Relaxed surfaces of Fe5Ni2 (I4/mmm)

Miller indices refer to the conventional cell with roughly a = 2.9 Å, c = 19.7 Å. A slab's termination, or an adsorbate's site, needn't be the most stable one. Unless it was free, the lattice is the bulk crystal's, which may come from another functional.

A (001) slab (10 Fe and 4 Ni atoms, net moment 30.6 μB), relaxed in r2SCAN:
14
Lattice="2.8438 0 0 0 2.8438 0 0 0 32.5114" pbc="T T F"
Ni 0 0 7.091
Fe 1.422 1.422 8.379
Fe 0 0 9.865
Fe 1.422 1.422 11.291
Fe 0 0 12.726
Fe 1.422 1.422 14.192
Ni 0 0 15.522
Ni 1.422 1.422 16.99
Fe 0 0 18.32
Fe 1.422 1.422 19.785
Fe 0 0 21.221
Fe 1.422 1.422 22.647
Fe 0 0 24.133
Ni 1.422 1.422 25.421

A (110) slab (30 Fe and 12 Ni atoms, net moment 92.6 μB), relaxed in r2SCAN:
42
Lattice="4.0217 0 0 -2.0108 9.9239 0 0 0 24.1942" pbc="T T F"
Fe 0 0 7.049
Fe 2.011 1.439 7.064
Fe 0 2.955 7.058
Fe 2.011 6.969 7.058
Fe 0 8.484 7.064
Ni 2.011 4.253 7.184
Ni 0 5.671 7.184
Fe 0 1.431 9.041
Fe 2.011 8.493 9.041
Fe 2.011 0 9.056
Fe 2.011 2.881 9.074
Ni 0 4.197 9.115
Ni 2.011 5.727 9.115
Fe 0 7.042 9.074
Fe 0 0 11.083
Fe 2.011 1.419 11.089
Fe 0 2.876 11.1
Ni 2.011 4.217 11.095
Ni 0 5.707 11.095
Fe 2.011 7.048 11.1
Fe 0 8.505 11.089
Fe 2.011 0 13.111
Fe 0 1.419 13.105
Fe 2.011 2.876 13.094
Ni 0 4.217 13.1
Ni 2.011 5.707 13.1
Fe 0 7.048 13.094
Fe 2.011 8.505 13.105
Fe 0 0 15.138
Fe 0 2.881 15.12
Ni 2.011 4.197 15.079
Ni 0 5.727 15.079
Fe 2.011 7.042 15.12
Fe 2.011 1.431 15.153
Fe 0 8.493 15.153
Ni 0 4.253 17.01
Ni 2.011 5.671 17.01
Fe 2.011 0 17.146
Fe 0 1.439 17.13
Fe 2.011 2.955 17.136
Fe 0 6.969 17.136
Fe 2.011 8.484 17.13

A (107) slab (30 Fe and 12 Ni atoms, net moment 92.2 μB), relaxed in r2SCAN:
42
Lattice="2.8438 0 0 -1.4219 14.0553 0 0 0 24.2665" pbc="T T F"
Fe 1.422 1.947 7.104
Fe 0 3.952 7.127
Fe 1.422 5.993 7.142
Fe 0 11.902 7.059
Fe 1.422 13.967 7.073
Ni 1.422 9.925 7.21
Ni 0 7.909 7.305
Fe 0 1.957 9.1
Ni 0 5.951 9.07
Fe 0 9.928 9.115
Fe 1.422 11.974 9.075
Fe 0 13.992 9.069
Fe 1.422 4.008 9.151
Ni 1.422 7.976 9.27
Fe 1.422 1.993 11.149
Ni 0 3.93 11.112
Fe 0 11.99 11.1
Fe 1.422 14.009 11.084
Ni 1.422 5.974 11.152
Fe 0 7.929 11.167
Fe 1.422 9.973 11.154
Fe 1.422 0.003 13.099
Ni 0 1.957 13.114
Fe 0 5.938 13.117
Fe 1.422 12.013 13.113
Ni 1.422 4.001 13.155
Fe 1.422 7.977 13.183
Fe 0 9.996 13.167
Ni 1.422 14.011 14.997
Fe 0 3.923 15.115
Ni 1.422 1.98 15.197
Fe 1.422 5.974 15.167
Fe 0 7.995 15.198
Fe 1.422 10.013 15.191
Fe 0 12.059 15.152
Ni 1.422 0.022 16.961
Fe 0 1.938 17.124
Fe 1.422 3.979 17.139
Ni 1.422 12.061 17.057
Fe 0 5.984 17.162
Fe 1.422 8.02 17.194
Fe 0 10.085 17.207

A (105) slab (50 Fe and 20 Ni atoms, net moment 154.9 μB), relaxed in r2SCAN:
70
Lattice="2.8438 0 0 0 24.4154 0 0 0 25.6988" pbc="T T F"
Fe 0 0.049 7.207
Fe 0 10.289 7.448
Fe 1.422 22.452 7.44
Fe 1.422 8.248 7.674
Fe 0 20.404 7.739
Ni 0 6.294 8.092
Ni 1.422 18.481 8.18
Ni 1.422 4.312 8.443
Fe 0 2.394 8.633
Ni 0 16.504 8.56
Fe 1.422 14.596 8.725
Fe 0 12.547 8.966
Fe 1.422 0.372 9.09
Fe 1.422 10.576 9.349
Fe 0 22.785 9.418
Fe 0 8.574 9.659
Fe 1.422 20.791 9.72
Fe 1.422 6.561 9.982
Fe 0 18.77 10.063
Ni 0 4.654 10.393
Ni 1.422 16.864 10.493
Ni 1.422 2.623 10.555
Ni 0 14.822 10.643
Fe 1.422 12.924 11.025
Fe 0 0.75 11.119
Fe 0 10.9 11.334
Fe 1.422 23.123 11.401
Fe 1.422 8.902 11.652
Fe 0 21.118 11.719
Fe 0 6.904 11.996
Fe 1.422 19.126 12.066
Fe 1.422 4.878 12.299
Fe 0 17.097 12.38
Ni 0 2.962 12.611
Ni 1.422 15.178 12.71
Ni 0 13.164 12.989
Ni 1.422 0.965 13.087
Fe 1.422 11.246 13.318
Fe 0 23.464 13.4
Fe 0 9.217 13.633
Fe 1.422 21.438 13.702
Fe 1.422 7.224 13.98
Fe 0 19.441 14.047
Fe 0 5.219 14.298
Fe 1.422 17.442 14.365
Fe 1.422 3.177 14.58
Fe 0 15.418 14.674
Ni 0 1.304 15.144
Ni 1.422 13.521 15.056
Ni 0 11.478 15.206
Ni 1.422 23.689 15.306
Fe 1.422 9.572 15.636
Fe 0 21.781 15.717
Fe 0 7.551 15.979
Fe 1.422 19.768 16.04
Fe 1.422 5.557 16.281
Fe 0 17.767 16.349
Fe 0 3.555 16.609
Fe 1.422 15.796 16.733
Fe 0 13.747 16.974
Fe 1.422 1.533 17.066
Ni 1.422 11.838 17.139
Ni 0 24.031 17.256
Ni 0 9.862 17.519
Ni 1.422 22.049 17.607
Fe 1.422 7.939 17.96
Fe 0 20.095 18.025
Fe 0 5.89 18.259
Fe 1.422 18.053 18.251
Fe 1.422 3.878 18.492
